Relaxed structures from a DFT study of Ni(CH3CH(CH3)NC(CH3)NC(CH3)CH3)(iPr-amd) adsorbed on Al/Ni-terminated NiAl(110)

They can include metastable forms and reference structures, such as a clean host or a free molecule. Learned potentials proposed many of the starting structures, and made any amorphous part.

A slab (Al56C16H33N4Ni57), relaxed in rev-vdW-DF2 with the first 56 atoms held:
166
Lattice="14.112 0 0 -4.704 11.6418 0 0 0 25" pbc="T T F"
Ni 0 0 6
Ni 7.056 0 6
Al 4.704 0.832 6
Al 11.76 0.832 6
Ni 2.352 1.663 6
Ni 9.408 1.663 6
Al 0 2.495 6
Al 7.056 2.495 6
Ni 4.704 3.326 6
Ni 11.76 3.326 6
Al 2.352 4.158 6
Al 9.408 4.158 6
Ni 0 4.989 6
Ni 7.056 4.989 6
Al -2.352 5.821 6
Al 4.704 5.821 6
Ni 2.352 6.652 6
Ni 9.408 6.652 6
Al 0 7.484 6
Al 7.056 7.484 6
Ni -2.352 8.316 6
Ni 4.704 8.316 6
Al 2.352 9.147 6
Al 9.408 9.147 6
Ni 0 9.979 6
Ni 7.056 9.979 6
Al -2.352 10.81 6
Al 4.704 10.81 6
Ni 3.528 0 8.037
Ni 10.584 0 8.037
Al 1.176 0.832 8.037
Al 8.232 0.832 8.037
Ni 5.88 1.663 8.037
Ni 12.936 1.663 8.037
Al 3.528 2.495 8.037
Al 10.584 2.495 8.037
Ni 1.176 3.326 8.037
Ni 8.232 3.326 8.037
Al -1.176 4.158 8.037
Al 5.88 4.158 8.037
Ni 3.528 4.989 8.037
Ni 10.584 4.989 8.037
Al 1.176 5.821 8.037
Al 8.232 5.821 8.037
Ni -1.176 6.652 8.037
Ni 5.88 6.652 8.037
Al 3.528 7.484 8.037
Al 10.584 7.484 8.037
Ni 1.176 8.316 8.037
Ni 8.232 8.316 8.037
Al -1.176 9.147 8.037
Al 5.88 9.147 8.037
Ni -3.528 9.979 8.037
Ni 3.528 9.979 8.037
Al 1.176 10.81 8.037
Al 8.232 10.81 8.037
Ni 7.061 0.009 10.019
Al 4.699 0.848 10.039
Al 11.739 0.813 10.023
Ni 9.402 1.665 10.035
Al -0.023 2.471 10.037
Al 9.413 4.152 10.036
Ni 7.079 5.001 10.005
Ni 9.408 6.645 10.034
Al 0.01 7.469 10.025
Al 7.062 7.492 10.047
Ni -2.353 8.315 10.019
Al 9.399 9.133 10.048
Ni 0.001 9.981 10.01
Ni 7.054 9.973 10.025
Al 4.713 10.815 10.045
Ni 2.317 1.679 10.111
Al 7.057 2.496 10.055
Ni 11.776 3.339 10.083
Ni 4.68 3.356 10.087
Al -2.345 5.822 10.073
Al 4.704 5.82 10.132
Ni 2.393 6.647 10.116
Ni 4.691 8.309 10.08
Al 2.359 9.15 10.071
Al -2.352 10.812 10.075
Ni -4.691 11.629 10.069
Al 2.353 4.167 10.177
Ni 0.001 4.939 10.152
Ni 12.86 1.585 11.916
Ni 1.145 8.307 11.94
Ni 3.561 0.025 11.956
Ni 10.586 0.009 11.985
Ni 5.863 1.669 11.969
Ni 8.279 3.326 11.973
Ni 10.539 4.983 11.963
Ni -1.146 6.704 11.954
Ni 5.966 6.709 11.994
Ni 8.236 8.294 11.992
Ni -3.551 9.913 11.962
Ni 3.556 10.038 11.959
Al 3.492 2.535 12.134
Ni 0.94 3.104 12.089
Al 6.03 4.154 12.089
Al 1.211 5.819 12.127
Al 1.176 10.819 12.135
Al 8.22 0.852 12.188
Al 10.565 2.479 12.157
Al 8.262 5.828 12.196
Al 10.602 7.459 12.185
Al -1.174 9.17 12.157
Al 5.907 9.175 12.177
Al 8.211 10.771 12.17
Al 1.17 0.715 12.368
Al -1.285 4.226 12.382
Ni 3.892 5.117 12.385
Al 3.563 7.559 12.376
Ni 2.211 4.194 13.728
N 0.601 3.185 14.056
H 3.219 9.519 14.084
N 1.174 0.929 14.338
H 5.329 2.671 14.332
N 3.294 7.503 14.349
H -3.222 10.562 14.294
C -0.685 3.946 14.376
N 3.703 5.178 14.458
H 12.316 2.075 14.678
H 6.535 4.943 14.709
H 0.321 5.872 14.708
H 0.898 8.645 14.803
C 0.901 2.099 14.878
H 11.383 3.559 14.945
H -1.064 11.556 14.881
H 3.702 2.441 15.021
C 3.315 6.389 15.044
C 3.066 8.843 14.96
C 12.374 3.097 15.089
C -0.479 5.249 15.142
H -1.406 5.846 15.1
C -3.212 11.334 15.096
C 4.683 2.912 15.191
H 1.469 10.235 15.346
C 1.642 9.15 15.438
C 4.555 4.403 15.45
H 5.152 9.026 15.538
C 5.924 5.062 15.617
H 8.817 11.051 15.668
C -1.795 11.302 15.666
H 5.84 6.142 15.814
C 4.155 9.236 15.956
H -1.574 10.281 16.016
H 5.136 2.439 16.079
H 4.092 10.32 16.139
C -4.29 10.896 16.09
H 12.532 3.031 16.182
H -0.242 5.083 16.212
H 9.941 9.818 16.278
C 0.904 2.332 16.369
H 4.034 4.47 16.416
H 3.052 0.343 16.517
H 6.47 4.595 16.453
C 2.913 6.381 16.505
H 1.457 8.885 16.49
H 0.843 3.402 16.585
H 2.227 7.203 16.712
H 1.832 1.94 16.805
H 2.398 5.444 16.752
H 0.064 1.826 16.865
H 4.064 8.726 16.925
H -4.227 11.409 17.058
H 3.778 6.487 17.177

A slab (Al56C16H33N4Ni57), relaxed in rev-vdW-DF2 with the first 56 atoms held:
166
Lattice="14.112 0 0 -4.704 11.6418 0 0 0 25" pbc="T T F"
Ni 0 0 6
Ni 7.056 0 6
Al 4.704 0.832 6
Al 11.76 0.832 6
Ni 2.352 1.663 6
Ni 9.408 1.663 6
Al 0 2.495 6
Al 7.056 2.495 6
Ni 4.704 3.326 6
Ni 11.76 3.326 6
Al 2.352 4.158 6
Al 9.408 4.158 6
Ni 0 4.989 6
Ni 7.056 4.989 6
Al -2.352 5.821 6
Al 4.704 5.821 6
Ni 2.352 6.652 6
Ni 9.408 6.652 6
Al 0 7.484 6
Al 7.056 7.484 6
Ni -2.352 8.316 6
Ni 4.704 8.316 6
Al 2.352 9.147 6
Al 9.408 9.147 6
Ni 0 9.979 6
Ni 7.056 9.979 6
Al -2.352 10.81 6
Al 4.704 10.81 6
Ni 3.528 0 8.037
Ni 10.584 0 8.037
Al 1.176 0.832 8.037
Al 8.232 0.832 8.037
Ni 5.88 1.663 8.037
Ni 12.936 1.663 8.037
Al 3.528 2.495 8.037
Al 10.584 2.495 8.037
Ni 1.176 3.326 8.037
Ni 8.232 3.326 8.037
Al -1.176 4.158 8.037
Al 5.88 4.158 8.037
Ni 3.528 4.989 8.037
Ni 10.584 4.989 8.037
Al 1.176 5.821 8.037
Al 8.232 5.821 8.037
Ni -1.176 6.652 8.037
Ni 5.88 6.652 8.037
Al 3.528 7.484 8.037
Al 10.584 7.484 8.037
Ni 1.176 8.316 8.037
Ni 8.232 8.316 8.037
Al -1.176 9.147 8.037
Al 5.88 9.147 8.037
Ni -3.528 9.979 8.037
Ni 3.528 9.979 8.037
Al 1.176 10.81 8.037
Al 8.232 10.81 8.037
Ni 7.044 -0.001 10.026
Ni 2.357 1.668 10.035
Ni 9.402 1.669 10.015
Ni 11.757 3.34 10.031
Al 4.669 5.797 10.024
Ni 2.329 6.645 10.018
Ni -2.324 8.332 9.999
Ni 4.725 8.304 10.048
Al -2.341 10.825 10.049
Al 4.705 10.798 10.046
Al 4.703 0.836 10.07
Al 11.76 0.837 10.076
Al 0.006 2.503 10.053
Al 7.048 2.506 10.074
Ni 4.711 3.326 10.056
Al 2.34 4.147 10.053
Al 9.394 4.169 10.056
Ni -0.006 4.996 10.05
Ni 7.027 5.003 10.075
Al 11.759 5.821 10.069
Ni 9.38 6.66 10.09
Al 0.006 7.491 10.065
Al 7.08 7.503 10.146
Al 2.353 9.143 10.061
Al 9.402 9.143 10.12
Ni 0.009 9.985 10.052
Ni 7.091 9.979 10.136
Ni 9.392 11.635 10.09
Ni 5.88 1.677 11.998
Ni 12.955 1.714 11.97
Ni 1.173 3.341 11.998
Ni 8.219 3.343 11.982
Ni 3.499 4.954 11.973
Ni 10.532 5 11.997
Ni 5.718 6.554 11.952
Ni -1.131 6.655 11.994
Ni 1.178 8.327 11.999
Ni -3.453 10.023 11.973
Ni 3.532 9.965 11.976
Ni -1.171 11.637 12.002
Ni 5.855 11.614 11.957
Al 8.237 0.82 12.122
Al 10.57 2.494 12.149
Al 3.475 7.465 12.136
Al 10.705 7.489 12.056
Al 1.204 0.862 12.171
Al 3.531 2.489 12.19
Al -1.202 4.179 12.192
Al 1.183 5.822 12.193
Al 8.148 5.846 12.182
Al 5.893 9.08 12.158
Al -1.147 9.153 12.198
Al 1.193 10.823 12.196
Ni 8.462 8.411 12.334
Al 8.246 10.867 12.385
Al 5.865 4.156 12.516
Ni 6.855 7.482 13.877
H 12.726 1.138 14.123
H 9.921 6.896 14.147
H 8.226 2.984 14.447
N 8.589 8.456 14.372
H 4.479 9.467 14.401
N 8.186 10.768 14.364
H 6.843 1.921 14.635
N 5.96 4.525 14.663
H 3.281 4.569 14.69
H 10.515 0.371 14.836
C 12.676 0.451 15.002
C 9.579 7.499 15.011
H -2.992 9.043 14.987
C 8.386 9.646 15.037
C 5.085 5.549 15.147
N 5.435 6.801 15.052
C 7.446 2.673 15.175
C 4.82 9.219 15.418
H 0.674 0.633 15.512
H 8.123 5.961 15.46
H -2.442 7.445 15.521
H 3.497 7.557 15.517
H 5.89 9.455 15.494
C 11.276 0.675 15.573
C 6.614 3.837 15.563
C 3.769 4.99 15.596
C -3.277 8.161 15.581
H 11.144 1.753 15.767
C 4.546 7.771 15.783
C -0.306 0.925 15.921
C 8.993 6.433 15.94
H -0.332 2.025 15.962
H 7.927 2.211 16.048
H 3.087 5.723 16.034
H 9.759 5.655 16.096
H 4.27 9.879 16.108
H 3.906 4.153 16.297
H 11.087 0.141 16.517
C 8.377 9.65 16.549
H -3.386 8.456 16.634
H 8.688 6.809 16.927
H 8.209 8.646 16.944
H 7.578 10.3 16.922
H 13.725 0.55 16.951
C 6.588 4.159 17.029
H 9.324 10.032 16.952
H 6.145 5.133 17.258
C 4.753 7.584 17.291
H 7.614 4.126 17.424
H 5.807 7.774 17.548
H 6.025 3.373 17.562
H 4.49 6.573 17.633
H 4.132 8.301 17.847

A slab (Al56C16H33N4Ni57), relaxed in rev-vdW-DF2 with the first 56 atoms held:
166
Lattice="14.112 0 0 -4.704 11.6418 0 0 0 25" pbc="T T F"
Ni 0 0 6
Ni 7.056 0 6
Al 4.704 0.832 6
Al 11.76 0.832 6
Ni 2.352 1.663 6
Ni 9.408 1.663 6
Al 0 2.495 6
Al 7.056 2.495 6
Ni 4.704 3.326 6
Ni 11.76 3.326 6
Al 2.352 4.158 6
Al 9.408 4.158 6
Ni 0 4.989 6
Ni 7.056 4.989 6
Al -2.352 5.821 6
Al 4.704 5.821 6
Ni 2.352 6.652 6
Ni 9.408 6.652 6
Al 0 7.484 6
Al 7.056 7.484 6
Ni -2.352 8.316 6
Ni 4.704 8.316 6
Al 2.352 9.147 6
Al 9.408 9.147 6
Ni 0 9.979 6
Ni 7.056 9.979 6
Al -2.352 10.81 6
Al 4.704 10.81 6
Ni 3.528 0 8.037
Ni 10.584 0 8.037
Al 1.176 0.832 8.037
Al 8.232 0.832 8.037
Ni 5.88 1.663 8.037
Ni 12.936 1.663 8.037
Al 3.528 2.495 8.037
Al 10.584 2.495 8.037
Ni 1.176 3.326 8.037
Ni 8.232 3.326 8.037
Al -1.176 4.158 8.037
Al 5.88 4.158 8.037
Ni 3.528 4.989 8.037
Ni 10.584 4.989 8.037
Al 1.176 5.821 8.037
Al 8.232 5.821 8.037
Ni -1.176 6.652 8.037
Ni 5.88 6.652 8.037
Al 3.528 7.484 8.037
Al 10.584 7.484 8.037
Ni 1.176 8.316 8.037
Ni 8.232 8.316 8.037
Al -1.176 9.147 8.037
Al 5.88 9.147 8.037
Ni -3.528 9.979 8.037
Ni 3.528 9.979 8.037
Al 1.176 10.81 8.037
Al 8.232 10.81 8.037
Ni -0.002 0.005 10.025
Ni 7.071 0.013 10.02
Ni 2.354 1.663 10.031
Ni 9.411 1.666 10.044
Ni 4.702 3.328 10.042
Ni 11.745 3.314 10.027
Ni 0.006 4.992 10.036
Ni 7.049 4.988 10.029
Ni 7.058 9.978 10.022
Al 4.714 0.833 10.059
Al 11.762 0.829 10.071
Al -0.006 2.489 10.064
Al 7.057 2.496 10.071
Al 2.354 4.155 10.066
Al 9.399 4.156 10.058
Al 4.706 5.827 10.062
Al 11.749 5.814 10.054
Ni 2.37 6.671 10.085
Ni 9.421 6.668 10.079
Al 0.007 7.488 10.077
Al 7.044 7.478 10.057
Ni 4.683 8.307 10.063
Al 9.411 9.146 10.06
Al 2.353 9.158 10.052
Ni -0.025 9.96 10.078
Al -2.348 10.806 10.06
Al 4.713 10.813 10.062
Ni -2.349 8.313 10.166
Ni -3.53 9.989 11.948
Ni 12.938 1.649 11.999
Ni 5.883 1.664 11.996
Ni 1.176 3.292 11.983
Ni 8.237 3.317 11.997
Ni 3.554 5.003 11.972
Ni 10.571 4.981 11.973
Ni -1.195 6.612 11.965
Ni 5.846 6.647 12.002
Ni 8.234 8.306 11.954
Ni 1.215 8.382 11.997
Ni 3.543 9.96 11.973
Ni -1.155 11.624 11.962
Ni 5.887 11.641 11.992
Al -1.187 4.132 12.141
Al 1.195 5.773 12.142
Al 8.209 5.805 12.13
Al 5.905 9.136 12.129
Al 1.207 10.825 12.134
Al 1.185 0.816 12.182
Al 8.236 0.824 12.181
Al 3.529 2.486 12.178
Al 10.586 2.492 12.194
Al 5.889 4.154 12.184
Al 8.237 10.798 12.187
Al 3.514 7.487 12.538
Al 10.605 7.48 12.472
Al -1.181 9.07 12.51
Ni 0.303 7.128 13.834
H 8.875 6.802 14.248
H -0.449 10.812 14.23
H 3.869 9.995 14.347
N 10.677 7.719 14.448
N -1.565 9.123 14.468
H -1.18 5.511 14.681
N 3.261 7.411 14.7
H 4.404 5.128 14.758
H 5.375 9.307 14.952
H 10.368 5.07 15.072
C 9.52 7.063 15.112
C -2.543 8.454 15.117
C -0.823 10.245 15.112
H 0.913 4.113 15.188
N 1.331 6.184 15.185
C 2.633 6.208 15.164
H 1.048 9.168 15.227
C 4.33 9.524 15.239
H -2.636 11.431 15.339
H 3.122 4.122 15.48
C 3.593 5.112 15.505
H 8.528 8.969 15.463
C 3.621 8.274 15.61
C -0.862 5.225 15.7
H 3.565 0.6 15.845
C 0.643 5.006 15.787
C 9.829 5.721 15.776
C 8.614 7.982 15.943
C 0.438 9.827 15.868
C -1.676 11.279 15.856
H -1.401 4.303 15.969
H 8.881 5.221 16.031
H 7.606 7.537 15.969
H 4.344 10.243 16.07
H 1.033 10.725 16.107
H -1.169 6.025 16.392
H 4.056 5.272 16.496
C -2.612 8.532 16.627
H 10.421 5.808 16.699
H 0.231 9.294 16.809
H -3.293 9.332 16.949
H -1.87 11.02 16.906
H -2.98 7.592 17.046
H 8.945 8.114 16.982
C 3.365 8.087 17.077
H -1.626 8.734 17.051
C 1.019 4.8 17.258
H 2.779 7.194 17.319
H 2.073 4.549 17.418
H 2.837 8.973 17.463
H 4.331 8.047 17.608
H 0.414 3.979 17.671
H 0.783 5.71 17.833

A slab (Al56C16H33N4Ni57), relaxed in rev-vdW-DF2 with the first 56 atoms held:
166
Lattice="14.112 0 0 -4.704 11.6418 0 0 0 25" pbc="T T F"
Ni 0 0 6
Ni 7.056 0 6
Al 4.704 0.832 6
Al 11.76 0.832 6
Ni 2.352 1.663 6
Ni 9.408 1.663 6
Al 0 2.495 6
Al 7.056 2.495 6
Ni 4.704 3.326 6
Ni 11.76 3.326 6
Al 2.352 4.158 6
Al 9.408 4.158 6
Ni 0 4.989 6
Ni 7.056 4.989 6
Al -2.352 5.821 6
Al 4.704 5.821 6
Ni 2.352 6.652 6
Ni 9.408 6.652 6
Al 0 7.484 6
Al 7.056 7.484 6
Ni -2.352 8.316 6
Ni 4.704 8.316 6
Al 2.352 9.147 6
Al 9.408 9.147 6
Ni 0 9.979 6
Ni 7.056 9.979 6
Al -2.352 10.81 6
Al 4.704 10.81 6
Ni 3.528 0 8.037
Ni 10.584 0 8.037
Al 1.176 0.832 8.037
Al 8.232 0.832 8.037
Ni 5.88 1.663 8.037
Ni 12.936 1.663 8.037
Al 3.528 2.495 8.037
Al 10.584 2.495 8.037
Ni 1.176 3.326 8.037
Ni 8.232 3.326 8.037
Al -1.176 4.158 8.037
Al 5.88 4.158 8.037
Ni 3.528 4.989 8.037
Ni 10.584 4.989 8.037
Al 1.176 5.821 8.037
Al 8.232 5.821 8.037
Ni -1.176 6.652 8.037
Ni 5.88 6.652 8.037
Al 3.528 7.484 8.037
Al 10.584 7.484 8.037
Ni 1.176 8.316 8.037
Ni 8.232 8.316 8.037
Al -1.176 9.147 8.037
Al 5.88 9.147 8.037
Ni -3.528 9.979 8.037
Ni 3.528 9.979 8.037
Al 1.176 10.81 8.037
Al 8.232 10.81 8.037
Ni 2.346 1.634 10.013
Ni 11.769 3.325 10.03
Al 9.426 4.162 10.043
Ni -0.008 4.972 10.03
Ni 7.072 4.994 10.009
Ni 9.412 6.654 10.043
Ni -2.359 8.3 10.032
Ni 4.687 8.303 10.049
Ni 7.079 9.986 10.021
Ni -4.695 11.639 10.048
Ni 7.074 0.009 10.142
Al 4.738 0.833 10.122
Al 11.772 0.839 10.051
Ni 9.387 1.646 10.11
Al 0.003 2.486 10.065
Al 7.046 2.475 10.133
Ni 4.716 3.311 10.069
Al 2.348 4.152 10.057
Al 4.705 5.821 10.053
Al 11.76 5.816 10.067
Ni 2.372 6.656 10.063
Al -0.002 7.469 10.065
Al 7.06 7.49 10.065
Al 2.346 9.134 10.062
Al 9.415 9.145 10.07
Ni 0.01 9.977 10.053
Al -2.355 10.791 10.055
Al 4.713 10.804 10.073
Ni 10.636 0.023 11.966
Ni 12.95 1.654 11.993
Ni 1.154 3.309 11.993
Ni 8.31 3.391 11.96
Ni 3.549 4.995 11.978
Ni 10.59 4.995 11.998
Ni -1.193 6.626 11.999
Ni 5.856 6.667 11.974
Ni 1.189 8.231 12.006
Ni 8.244 8.32 11.993
Ni 3.545 9.895 11.986
Ni -3.527 9.968 12.002
Ni -1.22 11.595 11.976
Al 3.463 2.479 12.065
Al 5.92 4.209 12.103
Al 1.17 5.78 12.121
Al -1.186 9.108 12.143
Al 5.894 9.165 12.121
Al 1.171 0.818 12.206
Ni 5.885 1.682 12.234
Al 10.627 2.516 12.153
Al -1.178 4.15 12.203
Al 8.237 5.838 12.174
Al 10.587 7.481 12.204
Al 1.152 10.772 12.18
Al 8.243 10.803 12.202
Al 8.244 0.787 12.369
Al 3.546 7.445 12.606
Ni 2.166 9.378 13.88
H 10.063 0.266 14.13
H 4.288 2.92 14.092
N 6.006 1.82 14.244
N 8.14 0.912 14.302
H 6.033 6.674 14.329
H -0.422 10.06 14.69
N 3.489 7.211 14.801
H 3.584 0.727 14.896
C 7.064 1.411 14.941
C 4.861 2.474 14.929
H 2.06 5.051 14.886
C 9.378 0.477 14.988
H 6.194 8.292 15.006
H 4.122 10.032 15.003
H 10.068 2.521 15.269
H 6.053 4.257 15.332
C 2.148 7.129 15.298
C 5.876 7.263 15.252
H -0.526 7.623 15.312
N 1.487 8.247 15.285
C 3.866 1.527 15.597
H 0.57 5.69 15.63
C 1.665 5.755 15.639
C 4.455 7.233 15.679
C -0.4 9.734 15.74
C 4.566 10.77 15.701
C 10.106 1.556 15.797
H 2.949 2.087 15.848
C 5.205 3.712 15.776
H 4.334 4.385 15.766
H 11.165 1.272 15.898
C 0.129 8.315 15.879
H 5.578 10.421 15.97
H 6.536 6.894 16.051
H -1.422 9.808 16.14
H 0.25 10.43 16.295
H 4.24 1.065 16.521
C 7.09 1.514 16.451
H 2.036 5.421 16.625
H 3.958 10.783 16.618
H 9.699 1.697 16.808
H 7.519 2.479 16.759
H 5.441 3.484 16.824
H 7.704 0.725 16.888
H 6.089 1.435 16.879
C 4.218 7.256 17.162
H 3.179 7.465 17.437
C 0.148 7.937 17.365
H 4.521 6.288 17.599
H 0.468 6.905 17.552
H 4.868 8.019 17.617
H -0.861 8.055 17.784
H 0.822 8.616 17.912
